Relaxed structures from a DFT study of B substituting for Si at the metastable form of the coincidence interface of tetragonal MoSi2(110) with O-terminated α-quartz SiO2(0001)

They can include metastable forms and reference structures, such as a clean host or a free molecule. Learned potentials proposed many of the starting structures, and made any amorphous part.

A slab (BMo47O84Si128, net moment 3.6 μB), relaxed in r2SCAN with the first 48 atoms held:
260
Lattice="13.5521 0 0 6.7438 11.755 0 0 0 35.91" pbc="T T F"
Si 11.629 4.915 14.984
Si 16.412 6.561 15.229
Si 6.897 3.696 15.343
Si 12.889 10.057 15.307
Si 10.749 0.169 15.443
Si 2.037 1.526 15.464
O 11.441 3.391 15.498
Si 7.869 8.209 15.552
O 16.243 5.187 16.089
O 13.506 8.804 16.125
O 2.252 0.127 16.235
O 16.265 7.817 16.206
O 7.321 2.45 16.288
O 6.627 4.956 16.338
O 11.479 5.898 16.261
O 17.121 10.687 16.451
O 12.354 11.065 16.483
O 11.217 1.247 16.599
O 8.364 7.029 16.608
O 7.086 9.258 16.568
O 1.825 2.641 16.655
Si 11.406 2.902 17.094
Si 16.162 5.183 17.779
Si 13.852 8.949 17.808
Si 11.579 5.293 17.901
Si 15.999 10.393 17.863
Si 7.041 2.45 17.971
Si 7.023 5.032 18.02
Si 9.335 6.453 18.048
Si 6.999 10.368 17.986
Si 11.564 10.442 18.001
Si 2.583 2.683 18.193
Mo 13.804 3.891 18.23
Mo 16.165 7.792 18.203
Mo 9.335 11.605 18.162
Mo 18.325 11.553 18.248
Mo 4.813 3.811 18.348
Mo 9.316 3.824 18.268
Si 13.864 6.447 18.31
Mo 7.016 7.773 18.266
Mo 11.55 7.816 18.341
Mo 13.792 11.643 18.301
Si 9.194 1.23 18.445
Si 4.851 1.255 18.372
Si 4.839 6.353 18.38
Si 9.421 9.106 18.389
Si 18.327 9.046 18.489
Si 13.203 1.589 18.633
O 3.883 2.5 6.499
O 10.236 9.238 6.722
O 4.846 1.264 6.787
O 8.735 5.083 6.784
O 5.33 7.553 6.796
O 12.91 1.066 6.859
O 15.031 11.205 6.993
O 15.057 5.229 7.103
O 7.735 10.997 7.83
Si 4.484 2.302 7.989
O 8.23 6.04 7.983
O 17.542 9.39 7.967
Si 13.52 0.511 8.24
Si 9.96 9.832 8.201
O 15.643 4.261 8.25
Si 9.052 4.679 8.317
Si 5.044 8.122 8.28
O 9.098 11.272 8.269
O 16.186 9.049 8.381
Si 15.354 10.522 8.403
O 5.635 3.256 8.569
Si 14.59 5.44 8.642
O 10.538 4.722 8.888
O 6.376 8.697 8.984
O 9.104 8.715 9.006
O 11.325 10.264 8.961
O 12.277 0.007 9.148
O 14.402 1.548 9.117
O 8.25 3.498 9.057
O 13.103 5.114 9.103
O 3.601 1.773 9.21
O 14.003 10.099 9.202
O 4.311 7.109 9.309
O 16.297 11.525 9.264
O 15.155 6.665 9.515
Si 6.761 3.431 9.706
Si 7.73 8.614 9.85
Si 11.732 4.973 9.938
Si 2.19 1.687 9.991
Si 12.584 10.152 9.962
Si 17.696 11.65 10.051
Si 16.59 6.888 10.26
O 6.505 4.809 10.51
O 7.72 7.206 10.642
O 6.72 2.172 10.708
O 2.066 3.101 10.769
O 11.421 6.328 10.763
O 12.42 8.806 10.841
O 10.793 1.248 10.925
O 11.859 3.713 10.941
O 7.771 9.836 10.921
O 17.889 10.365 11.033
O 12.562 11.433 10.961
O 2.283 0.48 11.075
O 3.32 5.498 11.051
O 16.435 8.123 11.303
Si 7.167 5.937 11.452
Si 6.375 0.978 11.726
Si 11.922 7.546 11.7
Si 11.226 2.505 11.811
Si 2.563 4.262 11.754
Si 8.367 10.995 11.862
Si 17.18 9.344 12.06
O 8.473 5.297 12.172
O 14.734 4.814 12.391
O 7.762 0.604 12.495
O 6.015 6.388 12.495
O 9.907 3.071 12.575
O 13.177 7.022 12.58
O 10.684 8.015 12.655
O 7.105 11.533 12.726
O 5.237 1.489 12.77
O 3.619 3.656 12.812
O 9.53 10.407 12.838
O 12.354 1.989 12.863
O 16.081 10.187 12.914
O 18.323 8.71 13.033
Si 9.235 4.379 13.247
Si 14.056 5.914 13.349
Si 5.429 7.357 13.639
Si 15.216 11.385 13.561
Si 13.136 0.826 13.657
Si 4.445 2.578 13.665
Si 10.252 9.216 13.65
O 10.439 5.234 13.93
O 15.244 6.667 14.124
O 13.086 5.095 14.349
O 8.138 3.957 14.356
O 11.606 9.699 14.394
O 9.471 0.506 14.527
O 4.319 6.571 14.508
O 14.038 10.762 14.459
O 18.806 11.71 14.535
O 14.227 1.552 14.611
O 3.371 1.828 14.618
O 5.53 3.379 14.558
O 6.721 7.722 14.56
O 9.173 8.721 14.779
Mo 1.442 1.857 20.422
Si 8.218 3.177 20.432
Si 12.689 3.28 20.449
Si 10.449 4.476 20.378
Si 14.954 4.503 20.419
Si 14.996 7.121 20.446
Si 12.707 8.433 20.438
Si 8.193 11.011 20.416
Si 12.713 10.995 20.432
Si 17.192 11.009 20.419
Si 3.674 0.538 20.471
Si 8.175 0.525 20.536
Mo 10.476 1.847 20.518
Mo 5.932 1.86 20.542
Si 3.692 3.201 20.491
Si 5.944 4.452 20.459
Mo 3.679 5.806 20.535
Mo 8.198 5.8 20.472
Mo 12.717 5.817 20.493
Si 5.954 7.089 20.501
Si 10.465 7.107 20.466
Si 8.157 8.385 20.46
Si 17.175 8.396 20.548
Mo 5.94 9.704 20.542
Mo 14.97 9.704 20.542
Si 12.71 0.451 20.599
Mo 10.43 9.722 20.552
Si 4.827 1.22 22.717
Si 9.358 1.226 22.715
Si 13.862 1.233 22.733
Si 2.54 2.525 22.719
Mo 9.338 3.824 22.742
Mo 13.844 3.823 22.724
Si 7.078 5.139 22.715
Si 16.101 5.14 22.744
Si 11.587 5.151 22.728
Si 4.792 6.43 22.731
Si 9.303 6.428 22.697
Si 13.825 6.455 22.715
Mo 11.579 7.757 22.745
Si 9.318 9.058 22.727
Si 13.847 9.068 22.73
Si 18.361 9.057 22.745
Si 16.077 10.354 22.747
Mo 9.289 11.683 22.746
Si 7.071 2.52 22.752
Si 11.582 2.528 22.765
Mo 4.806 3.824 22.754
Mo 7.057 7.744 22.763
Mo 16.096 7.744 22.778
Si 7.056 10.346 22.765
Si 11.579 10.361 22.762
Mo 13.827 11.672 22.785
Mo 18.343 11.671 22.779
Si 10.45 7.115 24.928
Si 3.673 0.533 24.953
Si 8.204 0.587 25.035
Mo 1.439 1.88 24.992
Mo 5.929 1.874 25.008
Si 8.219 3.197 24.992
Si 12.712 3.204 25.045
Si 5.911 4.45 24.989
Si 10.458 4.502 25.028
Si 14.965 4.507 24.989
Mo 3.68 5.774 24.993
Mo 8.186 5.787 24.993
Mo 12.705 5.819 24.986
Si 5.94 7.079 25.027
Si 14.975 7.139 25.031
Si 8.179 8.374 25.024
Si 17.233 8.411 24.997
Mo 5.931 9.696 24.997
Mo 10.424 9.707 24.982
Mo 14.969 9.726 25.02
Si 8.17 11.009 25.021
Si 12.71 0.556 25.051
Mo 10.479 1.887 25.056
Si 3.659 3.158 25.068
Si 12.732 8.432 25.051
Si 12.708 11.004 25.07
Si 17.22 11.015 25.052
B 2.548 2.264 26.959
Si 4.677 1.142 27.179
Si 13.897 1.439 27.19
Si 7.109 2.546 27.201
Mo 9.344 3.873 27.201
Mo 13.926 3.906 27.178
Si 6.983 5.035 27.211
Si 16.142 5.305 27.244
Si 9.409 6.462 27.18
Mo 7.077 7.625 27.231
Mo 11.58 7.787 27.19
Mo 16.135 7.804 27.202
Si 7.042 10.123 27.24
Mo 9.212 11.662 27.19
Mo 18.369 11.681 27.245
Mo 4.738 3.734 27.269
Si 11.66 5.168 27.333
Si 4.772 6.413 27.271
Si 13.899 6.476 27.299
Si 9.35 9.042 27.274
Si 18.391 8.997 27.27
Si 11.458 10.369 27.312
Si 16.053 10.421 27.277
Mo 13.783 11.729 27.252
Si 9.366 1.24 27.44
Mo 11.56 2.558 27.46
Mo 13.789 9.141 27.631
Si 2.483 3.428 28.603
Si 7.103 11.714 28.926
Si 5.835 1.891 29.048
Si 8.142 5.881 29.036
Si 12.733 7.293 29.337
Si 14.965 7.781 29.407

A slab (BMo47O84Si128, net moment 3.6 μB), relaxed in r2SCAN with the first 48 atoms held:
260
Lattice="13.5521 0 0 6.7438 11.755 0 0 0 35.91" pbc="T T F"
Si 11.629 4.915 14.984
Si 16.412 6.561 15.229
Si 6.897 3.696 15.343
Si 12.889 10.057 15.307
Si 10.749 0.169 15.443
Si 2.037 1.526 15.464
O 11.441 3.391 15.498
Si 7.869 8.209 15.552
O 16.243 5.187 16.089
O 13.506 8.804 16.125
O 2.252 0.127 16.235
O 16.265 7.817 16.206
O 7.321 2.45 16.288
O 6.627 4.956 16.338
O 11.479 5.898 16.261
O 17.121 10.687 16.451
O 12.354 11.065 16.483
O 11.217 1.247 16.599
O 8.364 7.029 16.608
O 7.086 9.258 16.568
O 1.825 2.641 16.655
Si 11.406 2.902 17.094
Si 16.162 5.183 17.779
Si 13.852 8.949 17.808
Si 11.579 5.293 17.901
Si 15.999 10.393 17.863
Si 7.041 2.45 17.971
Si 7.023 5.032 18.02
Si 9.335 6.453 18.048
Si 6.999 10.368 17.986
Si 11.564 10.442 18.001
Si 2.583 2.683 18.193
Mo 13.804 3.891 18.23
Mo 16.165 7.792 18.203
Mo 9.335 11.605 18.162
Mo 18.325 11.553 18.248
Mo 4.813 3.811 18.348
Mo 9.316 3.824 18.268
Si 13.864 6.447 18.31
Mo 7.016 7.773 18.266
Mo 11.55 7.816 18.341
Mo 13.792 11.643 18.301
Si 9.194 1.23 18.445
Si 4.851 1.255 18.372
Si 4.839 6.353 18.38
Si 9.421 9.106 18.389
Si 18.327 9.046 18.489
Si 13.203 1.589 18.633
O 3.876 2.505 6.5
O 10.237 9.242 6.722
O 4.839 1.269 6.785
O 8.743 5.08 6.78
O 5.327 7.556 6.795
O 12.908 1.067 6.858
O 15.031 11.208 6.995
O 15.057 5.23 7.105
O 7.733 10.998 7.832
Si 4.479 2.306 7.989
O 8.237 6.042 7.975
O 17.541 9.392 7.968
Si 13.518 0.513 8.24
Si 9.959 9.835 8.201
O 15.641 4.263 8.254
Si 9.053 4.679 8.315
Si 5.043 8.124 8.279
O 9.096 11.274 8.269
O 16.184 9.051 8.383
Si 15.352 10.524 8.404
O 5.631 3.259 8.568
Si 14.588 5.444 8.643
O 10.536 4.718 8.893
O 6.375 8.698 8.982
O 9.103 8.718 9.005
O 11.323 10.268 8.963
O 12.275 0.009 9.147
O 14.4 1.549 9.118
O 8.245 3.501 9.054
O 13.1 5.121 9.103
O 3.598 1.776 9.211
O 14.001 10.1 9.202
O 4.311 7.11 9.307
O 16.294 11.526 9.268
O 15.155 6.668 9.515
Si 6.759 3.431 9.705
Si 7.729 8.614 9.848
Si 11.732 4.973 9.94
Si 2.188 1.687 9.992
Si 12.583 10.152 9.963
Si 17.695 11.652 10.052
Si 16.591 6.888 10.26
O 6.503 4.806 10.513
O 7.72 7.201 10.634
O 6.718 2.168 10.702
O 2.062 3.098 10.774
O 11.417 6.327 10.766
O 12.417 8.803 10.837
O 10.793 1.25 10.926
O 11.863 3.713 10.943
O 7.77 9.831 10.925
O 3.318 5.496 11.048
O 17.889 10.366 11.033
O 12.563 11.429 10.967
O 2.281 0.476 11.072
O 16.438 8.122 11.304
Si 7.165 5.938 11.451
Si 6.374 0.979 11.725
Si 11.919 7.546 11.7
Si 11.227 2.507 11.812
Si 2.561 4.263 11.755
Si 8.365 10.993 11.862
Si 17.18 9.346 12.06
O 8.47 5.302 12.177
O 14.732 4.819 12.389
O 7.761 0.608 12.498
O 6.012 6.395 12.49
O 9.906 3.075 12.572
O 13.174 7.024 12.582
O 10.682 8.018 12.655
O 7.102 11.534 12.723
O 5.234 1.493 12.767
O 3.616 3.659 12.815
O 9.528 10.409 12.841
O 12.351 1.99 12.866
O 16.078 10.188 12.911
O 18.321 8.714 13.037
Si 9.234 4.381 13.247
Si 14.055 5.916 13.349
Si 5.428 7.36 13.64
Si 15.215 11.387 13.56
Si 13.136 0.826 13.657
Si 4.444 2.58 13.665
Si 10.251 9.217 13.651
O 10.439 5.234 13.931
O 15.244 6.668 14.124
O 13.087 5.095 14.349
O 8.139 3.956 14.357
O 11.607 9.699 14.394
O 9.471 0.506 14.526
O 4.319 6.571 14.507
O 14.038 10.762 14.459
O 18.806 11.709 14.536
O 14.227 1.551 14.611
O 3.371 1.829 14.619
O 5.531 3.379 14.558
O 6.722 7.722 14.559
O 9.174 8.722 14.78
Mo 1.441 1.857 20.423
Si 8.218 3.176 20.433
Si 10.45 4.474 20.379
Si 14.952 4.502 20.423
Si 14.995 7.12 20.446
Si 12.707 8.432 20.438
Si 8.194 11.011 20.416
Si 12.713 10.995 20.432
Si 17.191 11.009 20.416
Si 3.674 0.537 20.472
Si 8.175 0.526 20.536
Mo 10.477 1.847 20.52
Mo 5.932 1.86 20.544
Si 3.692 3.201 20.492
Si 12.69 3.278 20.452
Si 5.945 4.451 20.456
Mo 3.679 5.805 20.535
Mo 8.198 5.799 20.471
Mo 12.716 5.816 20.493
Si 5.954 7.088 20.5
Si 10.465 7.106 20.466
Si 8.158 8.385 20.459
Si 17.175 8.395 20.546
Mo 5.941 9.704 20.54
Mo 14.969 9.704 20.539
Si 12.712 0.451 20.599
Mo 10.431 9.721 20.553
Si 4.826 1.218 22.723
Si 9.359 1.228 22.716
Si 13.862 1.233 22.74
Si 2.539 2.522 22.716
Mo 9.338 3.823 22.744
Mo 13.845 3.825 22.731
Si 7.079 5.136 22.713
Si 11.59 5.148 22.731
Si 16.099 5.14 22.745
Si 4.791 6.431 22.731
Si 9.305 6.425 22.696
Si 13.825 6.451 22.716
Mo 11.581 7.753 22.744
Si 9.319 9.055 22.726
Si 13.846 9.067 22.728
Si 18.361 9.056 22.739
Si 16.076 10.355 22.741
Mo 9.292 11.681 22.75
Si 7.071 2.519 22.756
Si 11.585 2.529 22.772
Mo 4.807 3.822 22.756
Mo 7.058 7.741 22.759
Mo 16.094 7.744 22.773
Si 7.058 10.344 22.761
Si 11.579 10.36 22.762
Mo 13.826 11.673 22.783
Mo 18.341 11.669 22.772
Si 10.454 7.108 24.926
Si 3.67 0.533 24.979
Si 12.701 0.542 25.02
Si 8.206 0.588 25.029
Mo 1.424 1.863 24.979
Mo 5.931 1.872 25.019
Si 3.676 3.176 25.034
Si 8.217 3.196 24.996
Si 5.912 4.452 24.993
Si 10.462 4.496 25.028
Si 14.973 4.499 25.011
Mo 3.684 5.788 24.987
Mo 8.189 5.782 24.992
Mo 12.709 5.814 24.993
Si 5.943 7.079 25.015
Si 14.976 7.142 25.021
Si 8.178 8.368 25.02
Si 17.234 8.418 24.986
Mo 5.93 9.692 24.991
Mo 10.428 9.697 24.98
Mo 14.967 9.728 25.011
Si 8.169 10.994 25.015
Si 17.215 11.016 25.045
Mo 10.48 1.89 25.059
Si 12.718 3.203 25.088
Si 12.733 8.431 25.052
Si 12.709 11.002 25.064
Si 13.77 1.393 27.134
Si 4.751 1.084 27.235
Si 2.549 2.24 27.246
Si 7.105 2.54 27.21
Mo 9.345 3.873 27.205
Mo 13.966 3.907 27.221
Si 6.982 5.028 27.206
Si 4.782 6.446 27.244
Si 9.41 6.455 27.178
Mo 7.074 7.611 27.227
Mo 11.585 7.773 27.191
Mo 16.134 7.844 27.191
Si 7.043 10.108 27.244
Mo 9.216 11.57 27.193
Mo 13.793 11.72 27.244
Mo 18.365 11.68 27.237
Mo 4.695 3.756 27.287
Si 11.674 5.159 27.349
Si 16.13 5.419 27.293
Si 13.889 6.491 27.281
Si 9.347 9.001 27.267
Si 18.39 9.015 27.265
Si 11.474 10.338 27.306
Si 16.051 10.438 27.269
Si 9.365 1.24 27.431
Mo 11.543 2.571 27.515
Mo 13.799 9.139 27.633
B 2.581 3.812 28.267
Si 7.081 11.707 28.93
Si 8.149 5.861 29.036
Si 5.824 2.002 29.096
Si 12.745 7.276 29.345
Si 14.978 7.774 29.401

A slab (BMo47O84Si128, net moment 3.6 μB), relaxed in r2SCAN with the first 48 atoms held:
260
Lattice="13.5521 0 0 6.7438 11.755 0 0 0 35.91" pbc="T T F"
Si 11.629 4.915 14.984
Si 16.412 6.561 15.229
Si 6.897 3.696 15.343
Si 12.889 10.057 15.307
Si 10.749 0.169 15.443
Si 2.037 1.526 15.464
O 11.441 3.391 15.498
Si 7.869 8.209 15.552
O 16.243 5.187 16.089
O 13.506 8.804 16.125
O 2.252 0.127 16.235
O 16.265 7.817 16.206
O 7.321 2.45 16.288
O 6.627 4.956 16.338
O 11.479 5.898 16.261
O 17.121 10.687 16.451
O 12.354 11.065 16.483
O 11.217 1.247 16.599
O 8.364 7.029 16.608
O 7.086 9.258 16.568
O 1.825 2.641 16.655
Si 11.406 2.902 17.094
Si 16.162 5.183 17.779
Si 13.852 8.949 17.808
Si 11.579 5.293 17.901
Si 15.999 10.393 17.863
Si 7.041 2.45 17.971
Si 7.023 5.032 18.02
Si 9.335 6.453 18.048
Si 6.999 10.368 17.986
Si 11.564 10.442 18.001
Si 2.583 2.683 18.193
Mo 13.804 3.891 18.23
Mo 16.165 7.792 18.203
Mo 9.335 11.605 18.162
Mo 18.325 11.553 18.248
Mo 4.813 3.811 18.348
Mo 9.316 3.824 18.268
Si 13.864 6.447 18.31
Mo 7.016 7.773 18.266
Mo 11.55 7.816 18.341
Mo 13.792 11.643 18.301
Si 9.194 1.23 18.445
Si 4.851 1.255 18.372
Si 4.839 6.353 18.38
Si 9.421 9.106 18.389
Si 18.327 9.046 18.489
Si 13.203 1.589 18.633
O 3.874 2.512 6.5
O 10.235 9.24 6.722
O 4.839 1.277 6.779
O 8.738 5.086 6.784
O 5.327 7.555 6.794
O 12.906 1.069 6.861
O 15.031 11.206 6.995
O 15.057 5.23 7.104
O 7.735 10.999 7.829
Si 4.479 2.308 7.988
O 8.233 6.043 7.984
O 17.541 9.392 7.969
Si 13.519 0.512 8.24
Si 9.959 9.833 8.201
O 15.641 4.262 8.254
Si 9.051 4.679 8.318
Si 5.043 8.123 8.279
O 9.097 11.273 8.27
O 16.185 9.05 8.382
Si 15.353 10.524 8.404
O 5.63 3.26 8.569
Si 14.588 5.444 8.642
O 10.536 4.717 8.893
O 6.376 8.698 8.982
O 9.104 8.716 9.006
O 11.324 10.265 8.961
O 12.277 0.006 9.147
O 14.401 1.548 9.118
O 8.245 3.498 9.055
O 13.1 5.121 9.101
O 3.599 1.773 9.209
O 14.002 10.1 9.204
O 4.312 7.109 9.307
O 16.296 11.525 9.267
O 15.155 6.668 9.515
Si 6.758 3.431 9.706
Si 7.73 8.614 9.849
Si 11.732 4.973 9.939
Si 2.19 1.685 9.991
Si 12.583 10.152 9.963
Si 17.696 11.652 10.051
Si 16.591 6.888 10.26
O 6.504 4.806 10.514
O 7.719 7.203 10.637
O 6.717 2.167 10.703
O 2.067 3.098 10.773
O 11.417 6.327 10.764
O 12.418 8.803 10.838
O 10.795 1.251 10.923
O 11.864 3.714 10.943
O 7.77 9.832 10.924
O 3.319 5.497 11.049
O 17.889 10.367 11.035
O 12.561 11.429 10.966
O 2.283 0.477 11.072
O 16.437 8.123 11.303
Si 7.165 5.938 11.452
Si 6.374 0.978 11.725
Si 11.92 7.545 11.7
Si 11.228 2.507 11.811
Si 2.563 4.262 11.754
Si 8.366 10.993 11.862
Si 17.18 9.346 12.06
O 8.471 5.301 12.176
O 14.733 4.815 12.39
O 7.761 0.606 12.496
O 6.013 6.392 12.492
O 9.907 3.074 12.572
O 13.175 7.021 12.58
O 10.683 8.016 12.656
O 7.104 11.535 12.724
O 5.235 1.492 12.768
O 3.619 3.66 12.814
O 9.528 10.408 12.839
O 12.351 1.989 12.865
O 16.079 10.187 12.912
O 18.322 8.713 13.036
Si 9.235 4.381 13.247
Si 14.056 5.914 13.349
Si 5.428 7.359 13.64
Si 15.215 11.386 13.56
Si 13.136 0.826 13.658
Si 4.444 2.58 13.665
Si 10.251 9.216 13.651
O 10.439 5.234 13.931
O 15.244 6.666 14.123
O 13.086 5.095 14.349
O 8.138 3.956 14.356
O 11.607 9.699 14.395
O 9.471 0.506 14.526
O 4.319 6.571 14.508
O 14.037 10.763 14.459
O 18.806 11.709 14.536
O 14.226 1.551 14.612
O 3.37 1.828 14.617
O 5.53 3.379 14.559
O 6.722 7.722 14.56
O 9.174 8.722 14.78
Mo 1.443 1.858 20.428
Si 8.217 3.177 20.435
Si 12.69 3.283 20.441
Si 10.448 4.477 20.376
Si 14.96 4.507 20.399
Si 14.997 7.12 20.444
Si 12.706 8.433 20.436
Si 8.197 11.011 20.414
Si 12.713 10.996 20.432
Si 17.184 11.004 20.396
Si 3.675 0.539 20.472
Si 8.173 0.527 20.537
Mo 10.473 1.847 20.52
Mo 5.931 1.861 20.55
Si 3.692 3.198 20.499
Si 5.944 4.449 20.46
Mo 3.681 5.803 20.541
Mo 8.199 5.796 20.477
Mo 12.718 5.815 20.496
Si 5.955 7.085 20.503
Si 10.464 7.107 20.466
Si 8.157 8.382 20.46
Si 17.174 8.391 20.545
Mo 5.939 9.701 20.543
Mo 14.968 9.702 20.54
Si 12.713 0.443 20.587
Mo 10.43 9.722 20.557
Si 4.83 1.216 22.73
Si 9.355 1.225 22.729
Si 13.877 1.24 22.714
Si 11.569 2.522 22.731
Mo 13.847 3.827 22.716
Si 7.08 5.134 22.723
Si 16.101 5.14 22.748
Si 11.576 5.165 22.718
Si 4.792 6.425 22.74
Si 9.298 6.43 22.702
Si 13.826 6.459 22.714
Si 18.359 9.044 22.741
Si 9.325 9.051 22.732
Si 13.846 9.069 22.729
Si 7.072 10.326 22.745
Si 16.072 10.35 22.731
Si 2.535 2.522 22.756
Si 7.072 2.521 22.765
Mo 4.802 3.822 22.77
Mo 9.339 3.825 22.755
Mo 7.058 7.737 22.77
Mo 16.094 7.739 22.781
Mo 11.582 7.754 22.75
Si 11.582 10.363 22.764
Mo 9.29 11.686 22.759
Mo 13.832 11.675 22.786
Mo 18.339 11.665 22.755
Si 12.765 0.37 24.863
Si 12.68 3.362 24.873
Si 10.452 7.117 24.938
Si 3.657 0.547 24.997
Si 8.219 0.596 25.041
Mo 1.365 1.867 25.027
Mo 5.943 1.874 25.024
Si 8.236 3.192 25.022
Si 5.912 4.45 25.015
Si 14.972 4.497 25.008
Mo 3.665 5.768 25.01
Mo 8.189 5.792 25.009
Mo 12.709 5.82 24.999
Si 5.943 7.071 25.041
Si 14.968 7.142 25.036
Si 8.177 8.377 25.041
Si 17.232 8.399 25.004
Mo 5.93 9.669 24.988
Mo 10.438 9.695 24.976
Mo 14.975 9.729 25.011
Si 8.198 10.983 25.023
Si 17.204 11.001 25.009
Mo 10.532 1.902 25.052
Si 3.68 3.158 25.058
Si 10.434 4.506 25.055
Si 12.734 8.446 25.058
Si 12.714 11.012 25.07
B 12.717 1.842 26.195
Mo 18.36 11.704 27.141
Si 4.75 1.105 27.245
Si 7.113 2.564 27.228
Mo 13.832 3.789 27.193
Si 6.994 5.075 27.209
Si 9.401 6.48 27.201
Mo 11.584 7.774 27.197
Mo 16.122 7.79 27.198
Mo 9.267 11.59 27.155
Mo 13.812 11.716 27.247
Si 2.527 2.286 27.287
Mo 4.781 3.758 27.272
Mo 9.342 3.893 27.253
Si 16.134 5.287 27.289
Si 4.774 6.431 27.273
Si 13.882 6.413 27.301
Mo 7.079 7.668 27.26
Si 9.341 9.053 27.267
Si 18.408 9.069 27.282
Si 7.01 10.28 27.276
Si 11.498 10.343 27.299
Si 16.07 10.41 27.266
Si 9.395 1.271 27.385
Si 11.637 5.133 27.363
Mo 13.813 9.126 27.63
Si 13.895 1.104 27.811
Mo 11.574 2.541 27.862
Si 2.432 3.783 29
Si 5.879 1.938 29.1
Si 8.147 5.876 29.061
Si 12.742 7.279 29.333
Si 14.978 7.72 29.406
